Relaxed structures from a DFT study of interstitial N at the coherent twin boundary on (112) in Mo (Im-3m)

They can include metastable forms and reference structures, such as a clean host or a free molecule. Learned potentials proposed many of the starting structures, and made any amorphous part.

A guest at one site (Mo168N), relaxed in r2SCAN with the slip held:
169
Lattice="0 -8.9119 0 8.1861 4.4559 0 0 0 36.1514" pbc="T T T"
Mo 0.916 -6.686 1.245
Mo 3.644 -6.685 1.247
Mo 0.916 -2.229 1.245
Mo 3.644 -2.23 1.247
Mo 6.373 -2.23 1.247
Mo 6.373 2.227 1.247
Mo 0.004 -4.457 2.529
Mo 2.733 -4.457 2.53
Mo 5.462 -4.457 2.53
Mo 0.004 -0.002 2.53
Mo 2.734 -0.002 2.529
Mo 5.461 -0.002 2.531
Mo 1.826 -6.686 3.819
Mo 1.826 -2.229 3.819
Mo 4.555 -2.229 3.818
Mo 7.284 -2.229 3.818
Mo 4.555 2.226 3.818
Mo 7.284 2.226 3.818
Mo 0.919 -4.457 5.096
Mo 3.648 -4.457 5.094
Mo 6.377 -4.457 5.095
Mo 0.919 -0.002 5.094
Mo 3.648 -0.002 5.095
Mo 6.376 -0.002 5.095
Mo 2.718 -6.685 6.38
Mo 2.718 -2.23 6.38
Mo 5.447 -2.23 6.38
Mo 8.175 -2.23 6.38
Mo 5.447 2.227 6.38
Mo 8.175 2.227 6.38
Mo 1.815 -4.457 7.629
Mo 4.544 -4.457 7.63
Mo 7.272 -4.457 7.63
Mo 1.815 -0.002 7.631
Mo 4.544 -0.002 7.63
Mo 7.273 -0.002 7.63
Mo 0.876 -6.685 8.984
Mo 3.603 -6.686 8.984
Mo 0.876 -2.23 8.984
Mo 3.603 -2.229 8.984
Mo 6.331 -2.23 8.984
Mo 6.331 2.227 8.984
Mo 1.815 -4.457 10.338
Mo 4.544 -4.457 10.337
Mo 7.272 -4.457 10.338
Mo 1.815 -0.002 10.337
Mo 4.544 -0.002 10.338
Mo 7.273 -0.002 10.337
Mo 2.718 -6.685 11.588
Mo 2.718 -2.23 11.588
Mo 5.447 -2.23 11.587
Mo 8.175 -2.23 11.587
Mo 5.447 2.227 11.587
Mo 8.175 2.227 11.587
Mo 0.919 -4.457 12.872
Mo 3.648 -4.457 12.874
Mo 6.377 -4.457 12.873
Mo 0.919 -0.002 12.874
Mo 3.648 -0.002 12.873
Mo 6.376 -0.002 12.872
Mo 1.826 -6.686 14.149
Mo 1.826 -2.229 14.149
Mo 4.555 -2.229 14.15
Mo 4.555 2.226 14.15
Mo 7.284 -2.229 14.15
Mo 7.284 2.226 14.15
Mo 0.004 -4.457 15.439
Mo 2.733 -4.457 15.437
Mo 5.462 -4.457 15.438
Mo 0.004 -0.002 15.438
Mo 2.734 -0.002 15.438
Mo 5.461 -0.002 15.437
Mo 0.916 -6.686 16.722
Mo 3.644 -6.685 16.721
Mo 0.916 -2.229 16.722
Mo 3.644 -2.23 16.721
Mo 6.373 -2.23 16.721
Mo 6.373 2.227 16.721
Mo 1.823 -4.457 18.005
Mo 4.555 -4.457 18.006
Mo 7.283 -4.457 18.008
Mo 1.825 -0.002 18.002
Mo 4.557 -0.002 18.005
Mo 7.283 -0.002 18.002
Mo 0.008 -6.686 19.287
Mo 2.735 -6.685 19.288
Mo 0.008 -2.229 19.287
Mo 2.735 -2.229 19.288
Mo 5.464 -2.228 19.287
Mo 5.464 2.225 19.287
Mo 0.917 -4.457 20.565
Mo 3.647 -4.457 20.57
Mo 6.374 -4.457 20.573
Mo 0.915 -0.002 20.577
Mo 3.64 -0.002 20.567
Mo 6.376 -0.002 20.571
Mo 1.821 -6.685 21.858
Mo 1.821 -2.23 21.858
Mo 4.548 -2.231 21.858
Mo 7.275 -2.231 21.86
Mo 4.548 2.228 21.858
Mo 7.275 2.228 21.86
Mo 0.002 -4.457 23.143
Mo 2.736 -4.457 23.127
Mo 5.452 -4.457 23.145
Mo 8.18 -4.457 23.145
Mo 2.714 -0.002 23.143
Mo 5.43 -0.002 23.11
Mo 0.912 -6.691 24.421
Mo 3.644 -6.684 24.437
Mo 0.912 -2.224 24.421
Mo 3.644 -2.231 24.437
Mo 6.363 -2.238 24.423
Mo 6.363 2.235 24.423
Mo 7.134 -0.002 25.579
Mo 1.854 -4.457 25.658
Mo 4.555 -4.457 25.698
Mo 7.288 -4.457 25.718
Mo 1.795 -0.002 25.702
Mo 4.503 -0.002 25.682
Mo 2.781 -6.708 27.06
Mo 0.057 -6.636 27.06
N 0.317 -4.457 27.06
Mo 0.057 -2.278 27.06
Mo 2.781 -2.207 27.06
Mo 5.461 -2.228 27.06
Mo 5.461 2.225 27.06
Mo 4.555 -4.457 28.421
Mo 7.288 -4.457 28.402
Mo 1.795 -0.002 28.417
Mo 4.503 -0.002 28.437
Mo 1.854 -4.457 28.461
Mo 7.134 -0.002 28.54
Mo 0.912 -6.691 29.698
Mo 3.644 -6.684 29.683
Mo 0.912 -2.224 29.698
Mo 3.644 -2.231 29.683
Mo 6.363 -2.238 29.697
Mo 6.363 2.235 29.697
Mo 0.002 -4.457 30.976
Mo 2.736 -4.457 30.993
Mo 5.452 -4.457 30.974
Mo 8.18 -4.457 30.974
Mo 2.714 -0.002 30.976
Mo 5.43 -0.002 31.009
Mo 1.821 -6.685 32.261
Mo 1.821 -2.23 32.261
Mo 4.548 -2.231 32.261
Mo 7.275 -2.231 32.26
Mo 4.548 2.228 32.261
Mo 7.275 2.228 32.26
Mo 3.647 -4.457 33.55
Mo 6.374 -4.457 33.547
Mo 0.915 -0.002 33.543
Mo 6.376 -0.002 33.548
Mo 0.917 -4.457 33.554
Mo 3.64 -0.002 33.553
Mo 0.008 -6.686 34.832
Mo 2.735 -6.685 34.831
Mo 0.008 -2.229 34.832
Mo 2.735 -2.229 34.831
Mo 5.464 -2.228 34.832
Mo 5.464 2.225 34.832
Mo 1.823 -4.457 36.114
Mo 4.555 -4.457 36.113
Mo 7.283 -4.457 36.112
Mo 1.825 -0.002 36.117
Mo 4.557 -0.002 36.114
Mo 7.283 -0.002 36.117

A guest at one site (Mo168N), relaxed in r2SCAN with the slip held:
169
Lattice="0 -8.9119 0 8.1861 4.4559 0 0 0 36.1514" pbc="T T T"
Mo 0.881 -6.668 1.243
Mo 3.611 -6.668 1.243
Mo 0.882 -2.212 1.242
Mo 3.611 -2.212 1.243
Mo 6.339 -2.212 1.243
Mo 6.34 2.244 1.244
Mo 2.692 -4.442 2.528
Mo 5.421 -4.442 2.527
Mo 8.15 -4.442 2.528
Mo 2.692 0.013 2.528
Mo 5.421 0.013 2.527
Mo 8.15 0.013 2.528
Mo 1.784 -6.675 3.814
Mo 1.784 -2.219 3.813
Mo 4.512 -2.219 3.814
Mo 7.241 -2.219 3.814
Mo 4.513 2.237 3.814
Mo 7.241 2.237 3.814
Mo 0.874 -4.454 5.09
Mo 3.603 -4.454 5.091
Mo 6.332 -4.454 5.091
Mo 0.874 0.002 5.09
Mo 3.603 0.002 5.091
Mo 6.332 0.002 5.091
Mo 2.68 -6.69 6.374
Mo 2.68 -2.234 6.374
Mo 5.409 -2.234 6.373
Mo 8.137 -2.234 6.373
Mo 5.408 2.221 6.374
Mo 8.137 2.221 6.373
Mo 1.775 -4.475 7.63
Mo 4.504 -4.475 7.63
Mo 7.233 -4.475 7.629
Mo 1.775 -0.019 7.63
Mo 4.504 -0.019 7.63
Mo 7.233 -0.019 7.629
Mo 0.893 -6.725 8.976
Mo 3.621 -6.725 8.976
Mo 0.892 -2.269 8.976
Mo 3.62 -2.269 8.975
Mo 6.349 -2.269 8.975
Mo 6.35 2.187 8.975
Mo 1.864 -4.475 10.334
Mo 4.594 -4.474 10.335
Mo 7.322 -4.475 10.334
Mo 1.864 -0.018 10.334
Mo 4.594 -0.018 10.335
Mo 7.322 -0.018 10.335
Mo 0.028 -6.69 11.582
Mo 2.759 -6.69 11.582
Mo 0.03 -2.234 11.582
Mo 2.759 -2.234 11.582
Mo 5.487 -2.234 11.582
Mo 5.487 2.222 11.582
Mo 0.957 -4.453 12.867
Mo 3.684 -4.454 12.867
Mo 6.414 -4.453 12.867
Mo 0.957 0.003 12.867
Mo 3.684 0.003 12.867
Mo 6.414 0.003 12.867
Mo 1.856 -6.674 14.144
Mo 1.858 -2.218 14.144
Mo 4.587 -2.218 14.143
Mo 7.315 -2.218 14.143
Mo 4.587 2.238 14.144
Mo 7.316 2.238 14.144
Mo 0.029 -4.441 15.432
Mo 2.758 -4.441 15.433
Mo 5.486 -4.442 15.432
Mo 0.029 0.013 15.432
Mo 2.758 0.014 15.433
Mo 5.486 0.015 15.432
Mo 0.934 -6.668 16.714
Mo 3.658 -6.668 16.715
Mo 0.932 -2.212 16.719
Mo 3.659 -2.212 16.713
Mo 6.39 -2.212 16.714
Mo 6.389 2.244 16.718
Mo 1.834 -4.439 17.999
Mo 4.562 -4.441 18.001
Mo 7.29 -4.439 17.997
Mo 1.834 0.016 17.999
Mo 4.562 0.017 18.001
Mo 7.29 0.016 17.997
Mo 0.001 -6.67 19.275
Mo 2.74 -6.67 19.282
Mo 0.005 -2.214 19.284
Mo 2.733 -2.214 19.29
Mo 5.449 -2.214 19.271
Mo 5.461 2.241 19.282
Mo 6.35 -4.453 20.568
Mo 0.899 -4.443 20.562
Mo 3.631 -4.445 20.57
Mo 0.897 0.006 20.562
Mo 3.632 0.007 20.57
Mo 6.35 0.016 20.568
Mo 1.805 -6.681 21.827
Mo 7.201 -2.224 21.801
Mo 1.798 -2.226 21.869
Mo 4.509 -2.226 21.871
Mo 4.525 2.229 21.877
Mo 7.246 2.23 21.862
Mo 2.681 -4.464 23.145
Mo 2.681 -0.008 23.142
Mo 8.126 0.025 23.121
Mo 8.125 4.416 23.122
Mo 5.395 -4.47 23.156
Mo 5.396 0 23.157
Mo 0.683 -6.697 24.186
Mo 6.282 -2.245 24.434
Mo 3.594 -6.705 24.488
Mo 0.899 -2.249 24.453
Mo 3.586 -2.246 24.473
Mo 6.34 2.21 24.453
Mo 1.758 -4.548 25.719
Mo 4.512 -4.485 25.737
Mo 7.22 -4.489 25.671
Mo 1.757 0.018 25.719
Mo 4.513 -0.034 25.738
Mo 7.224 -0.032 25.673
N 1.808 -6.746 25.78
Mo 0.084 -6.745 27.056
Mo 0.087 -2.283 27.064
Mo 2.771 -2.285 27.091
Mo 5.493 -2.283 27.085
Mo 5.585 2.176 27.092
Mo 3 -6.737 27.332
Mo 1.911 -4.483 28.449
Mo 7.359 -4.472 28.401
Mo 1.912 -0.036 28.449
Mo 7.36 -0.048 28.4
Mo 4.65 -4.461 28.465
Mo 4.654 -0.058 28.463
Mo 0.984 -6.702 29.702
Mo 0.966 -2.245 29.691
Mo 3.702 -2.245 29.7
Mo 6.45 -2.246 29.694
Mo 6.446 2.211 29.697
Mo 3.731 -6.7 29.777
Mo 0.039 -4.464 30.973
Mo 2.765 -4.456 30.994
Mo 5.508 -4.453 30.985
Mo 0.04 -0.005 30.974
Mo 2.766 -0.013 30.994
Mo 5.508 -0.015 30.984
Mo 1.839 -6.681 32.272
Mo 1.84 -2.226 32.261
Mo 4.575 -2.226 32.259
Mo 7.302 -2.225 32.259
Mo 4.577 2.231 32.277
Mo 7.299 2.231 32.261
Mo 0.92 -4.445 33.547
Mo 6.382 -4.446 33.549
Mo 0.921 0.008 33.547
Mo 6.382 0.008 33.549
Mo 3.65 -4.444 33.55
Mo 3.65 0.007 33.55
Mo 2.723 -6.67 34.836
Mo 2.725 -2.215 34.831
Mo 5.454 -2.214 34.832
Mo 8.182 -2.215 34.835
Mo 5.454 2.242 34.834
Mo 8.182 2.241 34.831
Mo 1.801 -4.44 36.114
Mo 4.531 -4.44 36.113
Mo 7.26 -4.441 36.113
Mo 1.801 0.015 36.114
Mo 4.531 0.015 36.113
Mo 7.259 0.016 36.113

A guest at one site (Mo168N), relaxed in r2SCAN with the slip held:
169
Lattice="0 -8.9119 0 8.1861 4.4559 0 0 0 36.1514" pbc="T T T"
Mo 0.893 -6.689 1.209
Mo 3.618 -6.687 1.216
Mo 0.894 -2.228 1.213
Mo 3.62 -2.232 1.212
Mo 6.35 -2.233 1.203
Mo 6.35 2.228 1.216
Mo 2.723 -4.454 2.49
Mo 5.444 -4.457 2.496
Mo 8.182 -4.455 2.504
Mo 2.711 0.003 2.511
Mo 5.44 0.009 2.493
Mo 8.176 0.012 2.484
Mo 1.818 -6.671 3.786
Mo 1.83 -2.216 3.786
Mo 4.551 -2.221 3.778
Mo 7.262 -2.216 3.754
Mo 4.539 2.244 3.799
Mo 7.288 2.254 3.792
Mo 0.938 -4.422 5.041
Mo 6.373 0.071 5.031
Mo 3.658 -4.465 5.069
Mo 6.383 -4.441 5.066
Mo 0.949 0.016 5.126
Mo 3.684 -0.004 5.087
Mo 8.056 -2.02 6.251
Mo 2.735 -6.707 6.39
Mo 2.778 -2.268 6.35
Mo 0.054 -2.216 6.377
Mo 5.466 -2.242 6.361
Mo 5.492 2.267 6.36
N 0.991 -7.855 7.08
Mo 1.861 -4.456 7.626
Mo 4.601 -4.486 7.632
Mo 7.388 -4.431 7.611
Mo 4.729 0.008 7.608
Mo 7.338 0.057 7.617
Mo 2.226 -0.22 7.864
Mo 0.926 -6.707 8.956
Mo 3.679 -6.664 9.013
Mo 0.922 -2.273 9.023
Mo 6.367 -2.21 8.992
Mo 6.409 2.244 8.998
Mo 3.679 -2.312 9.058
Mo 1.815 -4.494 10.345
Mo 7.259 -4.462 10.325
Mo 4.516 -0.014 10.315
Mo 7.278 -0.018 10.337
Mo 4.562 -4.466 10.352
Mo 1.797 -0.022 10.417
Mo 2.719 -6.688 11.609
Mo 2.721 -2.249 11.622
Mo 5.458 -2.236 11.613
Mo 8.174 -2.239 11.588
Mo 5.447 2.209 11.605
Mo 8.171 2.207 11.618
Mo 0.908 -4.469 12.891
Mo 3.641 -4.468 12.895
Mo 6.368 -4.462 12.895
Mo 0.898 -0.009 12.9
Mo 3.639 -0.01 12.893
Mo 6.362 -0.013 12.881
Mo 1.815 -6.691 14.167
Mo 1.817 -2.236 14.176
Mo 4.545 -2.235 14.173
Mo 7.273 -2.234 14.176
Mo 4.546 2.219 14.17
Mo 7.272 2.217 14.172
Mo 2.721 -4.462 15.46
Mo 5.45 -4.462 15.46
Mo 2.722 -0.004 15.458
Mo 5.45 -0.005 15.458
Mo 8.175 -0.004 15.456
Mo 8.179 4.45 15.46
Mo 0.905 -6.687 16.747
Mo 3.633 -6.687 16.744
Mo 0.904 -2.231 16.745
Mo 3.633 -2.23 16.746
Mo 6.362 -2.231 16.745
Mo 6.361 2.227 16.746
Mo 1.815 -4.456 18.027
Mo 4.544 -4.455 18.028
Mo 7.273 -4.456 18.028
Mo 1.816 0 18.029
Mo 4.544 0 18.027
Mo 7.272 0 18.027
Mo 0 -6.681 19.31
Mo 2.729 -6.681 19.311
Mo 0 -2.225 19.311
Mo 2.729 -2.225 19.311
Mo 5.457 -2.226 19.311
Mo 5.457 2.23 19.311
Mo 0.913 -4.451 20.595
Mo 3.641 -4.45 20.596
Mo 6.37 -4.45 20.596
Mo 0.913 0.006 20.595
Mo 3.642 0.006 20.596
Mo 6.37 0.006 20.596
Mo 1.82 -6.675 21.884
Mo 1.82 -2.22 21.885
Mo 4.549 -2.22 21.884
Mo 7.277 -2.22 21.885
Mo 4.549 2.236 21.884
Mo 7.277 2.236 21.884
Mo 0 -8.901 23.162
Mo 0 -4.444 23.163
Mo 2.729 -4.445 23.162
Mo 5.457 -4.445 23.163
Mo 2.729 0.011 23.162
Mo 5.458 0.011 23.163
Mo 0.929 -6.671 24.447
Mo 3.658 -6.67 24.447
Mo 0.929 -2.214 24.447
Mo 3.658 -2.214 24.447
Mo 6.387 -2.214 24.447
Mo 6.386 2.242 24.448
Mo 1.836 -4.439 25.7
Mo 4.564 -4.439 25.701
Mo 7.292 -4.439 25.701
Mo 1.836 0.017 25.7
Mo 4.564 0.017 25.7
Mo 7.293 0.017 25.701
Mo 0.033 -6.662 27.051
Mo 2.762 -6.662 27.051
Mo 0.034 -2.206 27.05
Mo 2.762 -2.205 27.052
Mo 5.491 -2.206 27.051
Mo 5.491 2.25 27.051
Mo 1.803 -4.448 28.408
Mo 4.532 -4.449 28.409
Mo 7.261 -4.449 28.409
Mo 1.803 0.007 28.408
Mo 4.533 0.007 28.409
Mo 7.261 0.007 28.409
Mo 0.902 -6.685 29.658
Mo 3.631 -6.685 29.658
Mo 0.902 -2.229 29.658
Mo 3.631 -2.229 29.658
Mo 6.359 -2.23 29.658
Mo 6.36 2.227 29.658
Mo 2.699 -4.462 30.945
Mo 5.429 -4.462 30.944
Mo 8.158 -4.463 30.945
Mo 2.7 -0.006 30.944
Mo 5.428 -0.007 30.945
Mo 8.157 -0.006 30.944
Mo 1.793 -6.694 32.222
Mo 1.793 -2.239 32.222
Mo 4.522 -2.238 32.221
Mo 7.25 -2.238 32.221
Mo 4.522 2.219 32.222
Mo 7.25 2.218 32.223
Mo 0.887 -4.468 33.51
Mo 3.616 -4.467 33.51
Mo 6.346 -4.467 33.511
Mo 0.888 -0.012 33.51
Mo 3.615 -0.012 33.512
Mo 6.345 -0.011 33.511
Mo 2.707 -6.696 34.795
Mo 2.705 -2.238 34.795
Mo 5.434 -2.237 34.796
Mo 8.165 -2.239 34.795
Mo 5.433 2.216 34.796
Mo 8.163 2.219 34.797
Mo 1.8 -4.463 36.078
Mo 4.528 -4.465 36.078
Mo 7.254 -4.464 36.077
Mo 1.799 -0.009 36.084
Mo 4.524 -0.007 36.082
Mo 7.255 -0.006 36.077

A guest at one site (Mo168N), relaxed in r2SCAN with the slip held:
169
Lattice="0 -8.9119 0 8.1861 4.4559 0 0 0 36.1514" pbc="T T T"
Mo 0.903 -6.693 1.239
Mo 3.632 -6.693 1.239
Mo 0.904 -2.237 1.239
Mo 3.632 -2.237 1.239
Mo 6.361 -2.237 1.239
Mo 6.361 2.219 1.239
Mo 2.72 -4.464 2.523
Mo 5.448 -4.464 2.523
Mo 2.72 -0.008 2.523
Mo 5.448 -0.008 2.523
Mo 8.177 -0.008 2.523
Mo 8.177 4.448 2.523
Mo 1.814 -6.689 3.81
Mo 1.814 -2.233 3.81
Mo 4.543 -2.233 3.81
Mo 7.272 -2.233 3.81
Mo 4.543 2.223 3.81
Mo 7.272 2.223 3.81
Mo 0.908 -4.456 5.087
Mo 3.637 -4.456 5.086
Mo 6.366 -4.456 5.086
Mo 0.908 -0.001 5.087
Mo 3.637 0 5.086
Mo 6.366 0 5.086
Mo 2.711 -6.679 6.371
Mo 2.711 -2.223 6.37
Mo 5.44 -2.223 6.37
Mo 8.168 -2.223 6.37
Mo 5.44 2.233 6.37
Mo 8.168 2.233 6.371
Mo 1.811 -4.443 7.621
Mo 4.539 -4.443 7.621
Mo 7.267 -4.443 7.622
Mo 1.811 0.013 7.621
Mo 4.539 0.013 7.621
Mo 7.267 0.013 7.621
Mo 0.887 -6.657 8.974
Mo 3.615 -6.657 8.975
Mo 0.886 -2.201 8.974
Mo 3.615 -2.201 8.974
Mo 6.343 -2.201 8.974
Mo 6.343 2.255 8.974
Mo 1.808 -4.444 10.327
Mo 4.537 -4.444 10.326
Mo 7.267 -4.445 10.327
Mo 1.808 0.012 10.327
Mo 4.537 0.012 10.326
Mo 7.267 0.013 10.327
Mo 2.708 -6.68 11.578
Mo 2.708 -2.224 11.578
Mo 5.436 -2.224 11.578
Mo 8.163 -2.224 11.578
Mo 5.436 2.232 11.579
Mo 8.165 2.232 11.578
Mo 0.903 -4.458 12.863
Mo 3.631 -4.459 12.863
Mo 6.36 -4.459 12.862
Mo 0.903 -0.002 12.863
Mo 3.631 -0.001 12.863
Mo 6.36 -0.001 12.862
Mo 1.803 -6.691 14.139
Mo 1.805 -2.235 14.135
Mo 4.536 -2.235 14.137
Mo 7.266 -2.235 14.137
Mo 4.535 2.221 14.141
Mo 7.264 2.221 14.142
Mo 2.71 -4.466 15.428
Mo 5.437 -4.465 15.426
Mo 2.71 -0.009 15.428
Mo 5.437 -0.01 15.426
Mo 8.167 -0.008 15.427
Mo 8.167 4.445 15.427
Mo 0.897 -6.695 16.708
Mo 3.617 -6.695 16.712
Mo 0.89 -2.239 16.718
Mo 3.605 -2.239 16.698
Mo 6.343 -2.239 16.704
Mo 6.347 2.217 16.714
Mo 1.803 -4.464 17.998
Mo 4.522 -4.474 17.994
Mo 7.255 -4.469 17.988
Mo 1.803 -0.012 17.998
Mo 4.522 -0.002 17.995
Mo 7.255 -0.008 17.988
Mo 5.386 -2.237 19.217
Mo 8.176 -2.237 19.244
Mo 2.714 -6.692 19.295
Mo 2.703 -2.236 19.29
Mo 5.44 2.219 19.285
Mo 8.174 2.22 19.286
Mo 6.339 -4.49 20.547
Mo 6.339 0.023 20.549
Mo 0.896 -4.457 20.564
Mo 3.612 -4.47 20.583
Mo 0.896 -0.009 20.565
Mo 3.612 0.004 20.583
Mo 7.086 -2.233 21.608
Mo 1.8 -6.682 21.907
Mo 1.8 -2.228 21.891
Mo 4.501 -2.229 21.861
Mo 4.545 2.227 21.877
Mo 7.293 2.229 21.881
Mo 5.472 -4.454 23.141
Mo 5.47 0.009 23.141
Mo 0.017 -8.854 23.173
N 0.041 -6.656 23.187
Mo 0.018 -4.496 23.174
Mo 2.758 -4.442 23.187
Mo 2.758 -0.003 23.186
Mo 0.946 -2.214 24.444
Mo 6.441 -2.215 24.431
Mo 6.447 2.24 24.437
Mo 3.747 -6.673 24.472
Mo 3.703 -2.217 24.453
Mo 1.172 -6.67 24.769
Mo 4.63 -4.432 25.721
Mo 7.343 -4.443 25.734
Mo 4.631 0.014 25.721
Mo 7.343 0.028 25.736
Mo 1.909 -4.391 25.754
Mo 1.911 -0.026 25.756
Mo 0.049 -6.65 27.125
Mo 0.055 -2.194 27.084
Mo 2.79 -2.196 27.078
Mo 5.52 -2.195 27.075
Mo 5.527 2.261 27.076
Mo 2.83 -6.651 27.166
Mo 4.57 -4.426 28.44
Mo 7.29 -4.44 28.447
Mo 4.569 0.007 28.44
Mo 7.288 0.022 28.448
Mo 1.837 -4.447 28.453
Mo 1.837 0.027 28.454
Mo 0.929 -6.674 29.718
Mo 3.67 -6.674 29.692
Mo 0.937 -2.218 29.691
Mo 3.66 -2.218 29.694
Mo 6.389 -2.218 29.701
Mo 6.39 2.238 29.691
Mo -0.001 -8.911 30.982
Mo -0.001 -4.45 30.982
Mo 2.732 -4.452 30.983
Mo 5.459 -4.451 30.98
Mo 2.732 0.003 30.982
Mo 5.459 0.002 30.98
Mo 1.824 -6.686 32.257
Mo 1.822 -2.23 32.258
Mo 4.55 -2.23 32.257
Mo 7.277 -2.23 32.261
Mo 4.553 2.226 32.256
Mo 7.279 2.226 32.255
Mo 0.914 -4.462 33.546
Mo 3.643 -4.461 33.546
Mo 6.371 -4.462 33.546
Mo 0.914 -0.006 33.546
Mo 3.643 -0.007 33.546
Mo 6.371 -0.006 33.546
Mo 0.001 -6.692 34.828
Mo 2.729 -6.692 34.828
Mo 0 -2.236 34.828
Mo 2.729 -2.236 34.827
Mo 5.458 -2.236 34.829
Mo 5.458 2.22 34.827
Mo 1.815 -4.465 36.11
Mo 4.545 -4.466 36.109
Mo 7.273 -4.466 36.11
Mo 1.815 -0.01 36.11
Mo 4.544 -0.009 36.109
Mo 7.273 -0.009 36.11

A guest at one site (Mo168N), relaxed in r2SCAN with the slip held:
169
Lattice="0 -8.9119 0 8.1861 4.4559 0 0 0 36.1514" pbc="T T T"
Mo 3.851 -6.687 0.949
Mo 0.945 -2.231 1.243
Mo 3.637 -2.231 1.233
Mo 6.383 -2.231 1.227
Mo 6.431 2.225 1.209
Mo 0.946 -6.687 1.252
N 2.697 -6.687 2.517
Mo 2.711 -4.508 2.52
Mo 5.451 -4.455 2.5
Mo 8.159 -4.463 2.542
Mo 2.711 0.046 2.52
Mo 5.451 -0.007 2.5
Mo 8.159 0.002 2.542
Mo 1.797 -2.231 3.81
Mo 4.487 -2.231 3.799
Mo 7.189 -2.231 3.835
Mo 4.482 2.225 3.787
Mo 7.231 2.225 3.815
Mo 1.577 -6.687 4.108
Mo 3.576 -4.454 5.12
Mo 6.293 -4.468 5.102
Mo 0.832 -4.428 5.139
Mo 0.832 -0.034 5.139
Mo 3.576 -0.007 5.12
Mo 6.293 0.006 5.102
Mo 2.652 -2.231 6.397
Mo 5.365 -2.231 6.39
Mo 5.373 2.225 6.384
Mo 8.103 2.225 6.395
Mo 2.652 -6.687 6.452
Mo 8.041 -2.231 6.48
Mo 1.729 -4.454 7.671
Mo 4.469 -4.456 7.658
Mo 7.183 -4.472 7.659
Mo 1.729 -0.007 7.671
Mo 4.469 -0.005 7.658
Mo 7.183 0.01 7.659
Mo 0.811 -6.687 9.017
Mo 3.552 -6.687 9.011
Mo 0.823 -2.231 9.009
Mo 3.551 -2.231 9.002
Mo 6.267 -2.231 9.027
Mo 6.281 2.225 9.01
Mo 1.802 -4.456 10.371
Mo 4.528 -4.46 10.366
Mo 7.257 -4.456 10.367
Mo 1.802 -0.005 10.371
Mo 4.528 -0.001 10.366
Mo 7.257 -0.006 10.367
Mo 2.7 -6.687 11.616
Mo 2.702 -2.231 11.613
Mo 5.428 -2.231 11.612
Mo 8.16 -2.231 11.619
Mo 5.432 2.225 11.613
Mo 8.158 2.225 11.612
Mo 0.909 -4.458 12.899
Mo 3.638 -4.46 12.9
Mo 6.366 -4.459 12.899
Mo 0.909 -0.004 12.899
Mo 3.638 -0.001 12.9
Mo 6.366 -0.003 12.899
Mo 1.819 -6.687 14.175
Mo 1.819 -2.231 14.174
Mo 4.548 -2.231 14.173
Mo 7.276 -2.231 14.174
Mo 4.547 2.225 14.173
Mo 7.276 2.225 14.174
Mo 0 -4.459 15.462
Mo 2.729 -4.458 15.463
Mo 5.458 -4.459 15.463
Mo 0 -0.003 15.462
Mo 2.729 -0.003 15.463
Mo 5.458 -0.003 15.463
Mo 0.914 -6.687 16.744
Mo 3.643 -6.687 16.744
Mo 0.914 -2.231 16.745
Mo 3.642 -2.231 16.744
Mo 6.371 -2.231 16.744
Mo 6.371 2.225 16.744
Mo 1.828 -4.459 18.026
Mo 4.556 -4.459 18.026
Mo 7.285 -4.459 18.026
Mo 1.828 -0.003 18.026
Mo 4.556 -0.003 18.026
Mo 7.285 -0.003 18.026
Mo 0.01 -6.687 19.307
Mo 2.739 -6.687 19.307
Mo 0.01 -2.231 19.307
Mo 2.74 -2.231 19.307
Mo 5.468 -2.231 19.307
Mo 5.468 2.225 19.307
Mo 0.921 -4.459 20.59
Mo 3.65 -4.459 20.59
Mo 6.379 -4.459 20.59
Mo 0.921 -0.003 20.59
Mo 3.65 -0.003 20.59
Mo 6.379 -0.003 20.59
Mo 1.824 -6.687 21.878
Mo 1.824 -2.231 21.878
Mo 4.553 -2.231 21.878
Mo 7.282 -2.231 21.878
Mo 4.553 2.225 21.878
Mo 7.282 2.225 21.878
Mo 2.727 -4.459 23.154
Mo 5.456 -4.459 23.154
Mo 2.727 -0.003 23.154
Mo 5.456 -0.003 23.154
Mo 8.185 -0.003 23.155
Mo 8.185 4.453 23.155
Mo 0.921 -6.687 24.439
Mo 3.65 -6.687 24.438
Mo 0.921 -2.231 24.438
Mo 3.65 -2.231 24.438
Mo 6.378 -2.231 24.438
Mo 6.379 2.225 24.438
Mo 1.816 -4.458 25.69
Mo 4.544 -4.458 25.688
Mo 7.272 -4.458 25.689
Mo 1.816 -0.003 25.69
Mo 4.544 -0.003 25.688
Mo 7.272 -0.003 25.689
Mo 0.012 -6.687 27.044
Mo 2.741 -6.687 27.044
Mo 0.011 -2.231 27.044
Mo 2.739 -2.231 27.044
Mo 5.468 -2.231 27.045
Mo 5.469 2.225 27.043
Mo 1.846 -4.458 28.396
Mo 4.575 -4.458 28.393
Mo 7.304 -4.458 28.394
Mo 1.846 -0.004 28.396
Mo 4.575 -0.003 28.393
Mo 7.304 -0.003 28.394
Mo 0.954 -6.687 29.648
Mo 3.678 -6.687 29.648
Mo 0.953 -2.231 29.646
Mo 6.407 2.225 29.648
Mo 3.679 -2.231 29.653
Mo 6.408 -2.231 29.651
Mo 0.033 -4.46 30.935
Mo 2.76 -4.458 30.933
Mo 5.491 -4.459 30.931
Mo 0.033 -0.002 30.935
Mo 2.76 -0.003 30.933
Mo 5.491 -0.003 30.931
Mo 1.85 -6.687 32.208
Mo 1.858 -2.231 32.217
Mo 4.588 -2.231 32.212
Mo 7.318 -2.231 32.21
Mo 4.592 2.225 32.203
Mo 7.329 2.225 32.196
Mo 0.954 -4.456 33.502
Mo 3.69 -4.455 33.493
Mo 6.421 -4.451 33.499
Mo 0.954 -0.005 33.502
Mo 3.69 -0.006 33.493
Mo 6.421 -0.011 33.499
Mo 2.767 -6.687 34.748
Mo 5.561 2.225 34.722
Mo 0.041 -6.687 34.804
Mo 0.055 -2.231 34.799
Mo 2.769 -2.231 34.796
Mo 5.503 -2.231 34.794
Mo 1.861 -4.454 36.068
Mo 4.602 -4.432 36.052
Mo 7.329 -4.45 36.089
Mo 1.861 -0.007 36.068
Mo 4.602 -0.03 36.052
Mo 7.329 -0.012 36.089
